LaIrZn (Pnma)

The starting structure is a guess, made by putting other elements into another crystal's structure, and relaxing or resizing it with learned potentials.

We optimised the atoms and lattice with plane-wave r2SCAN in our DFT code, keeping the symmetry. We then ran the hybrid HSE06 (our DFT code) on the result. For comparison we relaxed it with PBEsol (our DFT code) and the machine-learned potential PET-OMAD-S.

Computing times, on virtual CPUs of a shared AMD EPYC server
Method | k-points | One run
r2SCAN (our DFT code) | 4×7×4 | 67 s on 1 CPU
r2SCAN (VASP) | 4×7×4 | not given
PBEsol (our DFT code) | 4×7×4 | 47 s on 1 CPU
mTASK (VASP) | 4×7×4 | not given
r2SCAN+SOC (our DFT code) | 4×7×4 | 61 s on 4 CPUs
HSE03 (our DFT code) | 4×7×4 | 59 s on 6 CPUs
HSE06 (our DFT code) | 4×7×4 | 54 s on 6 CPUs
PET-OMAD-S | n/a | under 1 s on 1 CPU
One run is the wall time to compute the 12-atom cell from scratch, at fixed geometry with those k-points, plus any analysis of its bands, orbitals and charges, which differs between methods.

HSE06 tends to make a metal's bands too wide and its moments too large, so a GGA is often nearer to measurement. The density of states is a broadened average over interpolated bands, and can be 20% or more from the value at the Fermi level itself.

The crystal is orthorhombic (Pnma). Its primitive cell in POSCAR format:
LaIrZn
1.0
7.1762 0 0
0 4.1785 0
0 0 8.2804
Zn La Ir
4 4 4
Direct
0.6401 0.25 0.0635
0.3599 0.75 0.9365
0.8599 0.75 0.5635
0.1401 0.25 0.4365
0.5322 0.25 0.6877
0.4678 0.75 0.3123
0.9678 0.75 0.1877
0.0322 0.25 0.8123
0.7652 0.25 0.3815
0.2348 0.75 0.6185
0.7348 0.75 0.8815
0.2652 0.25 0.1185

Property | Method and value
Formation energy (eV/atom) | r2SCAN gives −0.671, PBEsol gives −0.568, PET-OMAD-S gives −0.625
Volume per atom (Å³) | r2SCAN gives 20.69, PBEsol gives 20.03, PET-OMAD-S gives 20.11
Bulk modulus (GPa) | PBEsol gives 108, PET-OMAD-S gives 101
Density of states within 0.4 eV of E_F (states/eV per atom) | r2SCAN gives 0.51, HSE06 gives 0.43, PBEsol gives 0.52
Shear modulus (GPa) | PBEsol gives 33, PET-OMAD-S gives 28
Debye temperature from elasticity (K) | PBEsol gives 214, PET-OMAD-S gives 196

It has no band gap in r2SCAN. It has none in HSE03 or HSE06 either.

At 0 K, PBEsol finds no imaginary vibration at the zone centre.